Relaxed structures from a DFT study of F on C's site next to interstitial N in SiC (P63mc); 4H polytype, on the hexagonal site of C

They can include metastable forms, forms that only their symmetry keeps from distorting, and reference structures, such as a clean host or a free molecule. Many lattices were held, and may come from another functional. Learned potentials proposed many of the starting structures, and made any amorphous part.

A supercell with the defect (79 C, 1 F, 1 N and 80 Si atoms, charge +1, net moment 1 μB), relaxed in HSE06:
161
Lattice="-6.1558 10.6622 0 7.6948 -2.6655 -10.0772 -12.3116 -5.3311 0" pbc="T T T"
Si -7.689 -2.663 -10.068
Si -9.233 0.008 -10.068
Si -3.082 -0.007 -10.067
Si -0.001 -0.009 -10.057
Si 3.083 -0.001 -10.065
Si -1.544 2.666 -10.058
Si 1.544 2.668 -10.057
Si 0.002 5.336 -10.065
C -3.156 -5.312 -8.369
C -6.076 5.35 -8.362
C -6.155 -5.329 -8.195
C -7.692 -2.662 -8.182
C -4.622 -2.661 -8.195
C -1.539 -2.688 -8.184
C 1.548 -2.667 -8.186
C 4.621 -2.664 -8.19
C -9.229 0.019 -8.179
C -6.161 0.016 -8.184
C -3.08 -0.007 -8.181
C -0.001 -0.008 -8.175
C 3.082 -0.001 -8.179
C -10.771 2.666 -8.195
C -7.695 2.696 -8.204
C -4.62 2.662 -8.185
C -1.543 2.665 -8.176
C 1.54 2.669 -8.175
C -3.075 5.336 -8.184
C 0.001 5.335 -8.179
Si -7.696 4.522 -8.047
Si -4.608 -6.219 -7.598
Si -6.156 -3.554 -7.562
Si -3.092 -3.572 -7.583
Si 0.015 -3.574 -7.579
Si -7.696 -0.885 -7.559
Si -4.622 -0.888 -7.559
Si -1.542 -0.903 -7.555
Si 1.541 -0.894 -7.555
Si 4.622 -0.889 -7.561
Si -9.235 1.796 -7.56
Si -6.158 1.793 -7.559
Si -3.081 1.77 -7.555
Si -0.003 1.773 -7.553
Si 3.079 1.776 -7.556
Si -4.624 4.442 -7.59
Si -1.542 4.444 -7.555
Si 1.539 4.449 -7.555
Si -3.072 7.11 -7.555
Si 0.001 7.111 -7.56
F -7.702 5.312 -6.63
C -7.677 -6.223 -5.667
C -9.236 -3.559 -5.666
C -6.152 -3.56 -5.669
C -3.08 -3.592 -5.651
C -10.778 -0.884 -5.664
C -7.697 -0.892 -5.666
C -4.619 -0.897 -5.664
C -1.544 -0.904 -5.662
C 1.537 -0.901 -5.662
C -12.306 1.783 -5.666
C -9.221 1.79 -5.656
C -6.171 1.786 -5.656
C -3.091 1.771 -5.662
C -0.009 1.772 -5.664
C -10.715 4.438 -5.675
C -4.671 4.438 -5.668
C -1.557 4.443 -5.662
C -3.076 7.107 -5.659
C -6.152 7.069 -5.644
Si -7.694 -2.673 -5.051
Si 3.083 -0.007 -5.051
Si 1.534 2.662 -5.052
Si -6.136 -5.331 -5.048
Si -4.615 -2.676 -5.039
Si -1.539 -2.678 -5.037
Si -9.235 -0.008 -5.043
Si -6.158 -0.011 -5.042
Si -3.08 -0.007 -5.039
Si -0.004 -0.008 -5.046
Si -13.845 2.666 -5.04
Si -10.77 2.664 -5.034
Si -4.62 2.661 -5.032
Si -1.549 2.662 -5.047
Si -3.093 5.335 -5.038
Si -0.008 5.337 -5.047
Si -4.613 7.989 -5.029
Si -7.695 2.556 -4.922
N -7.691 4.332 -4.931
Si -9.263 5.334 -4.904
Si -6.121 5.335 -4.899
C -9.233 -5.335 -3.167
C -10.781 -2.666 -3.168
C -7.687 -2.666 -3.166
C -4.609 -2.671 -3.154
C -12.314 0.01 -3.165
C -9.234 0.001 -3.158
C -6.154 0.006 -3.158
C -3.079 -0.003 -3.151
C -0.006 -0.007 -3.16
C -13.848 2.668 -3.151
C -1.552 2.663 -3.164
C -12.302 5.327 -3.158
C -7.695 2.635 -3.055
C -10.769 2.666 -3.144
C -4.622 2.667 -3.143
C -9.256 5.341 -3.054
C -3.082 5.333 -3.145
C -7.693 7.988 -3.144
C -4.613 7.996 -3.14
C -6.129 5.342 -3.049
Si -10.777 -4.449 -2.554
Si -7.691 -4.449 -2.552
Si -12.33 -1.766 -2.56
Si -9.236 -1.778 -2.555
Si -6.136 -1.769 -2.552
Si -3.074 -1.778 -2.517
Si -7.694 0.849 -2.482
Si -13.849 0.893 -2.523
Si -10.774 0.885 -2.522
Si -4.613 0.888 -2.517
Si -1.54 0.889 -2.527
Si -9.247 3.545 -2.466
Si -6.141 3.546 -2.464
Si -15.386 3.556 -2.528
Si -12.311 3.554 -2.518
Si -3.078 3.556 -2.517
Si -10.793 6.234 -2.482
Si -7.693 6.232 -2.466
Si -4.592 6.236 -2.473
Si -6.154 8.884 -2.518
C -10.779 -4.446 -0.665
C -12.349 -1.752 -0.685
C -9.233 -1.777 -0.672
C -6.115 -1.754 -0.679
C -13.843 6.216 -0.662
C -13.852 0.898 -0.624
C -10.77 0.886 -0.625
C -7.693 0.875 -0.599
C -4.612 0.894 -0.622
C -1.538 0.892 -0.63
C -9.236 3.549 -0.589
C -15.387 3.554 -0.629
C -12.308 3.555 -0.621
C -6.154 3.551 -0.587
C -3.083 3.559 -0.621
C -10.78 6.226 -0.597
C -7.694 6.223 -0.588
C -4.606 6.229 -0.591
C -9.226 8.886 -0.621
C -6.154 8.885 -0.621
Si -10.825 -2.643 -0.132
Si -7.643 -2.643 -0.128
Si -15.391 5.328 -0.064
Si -12.318 0.005 -0.014
Si -9.238 -0.014 -0.003
Si -6.143 -0.001 0
Si -3.075 0.001 -0.003
Si -0.002 0 -0.014
Si -13.849 2.67 -0.001
Si -1.545 2.67 -0.014
Si -12.316 5.329 -0.002
Si -10.766 8.005 0
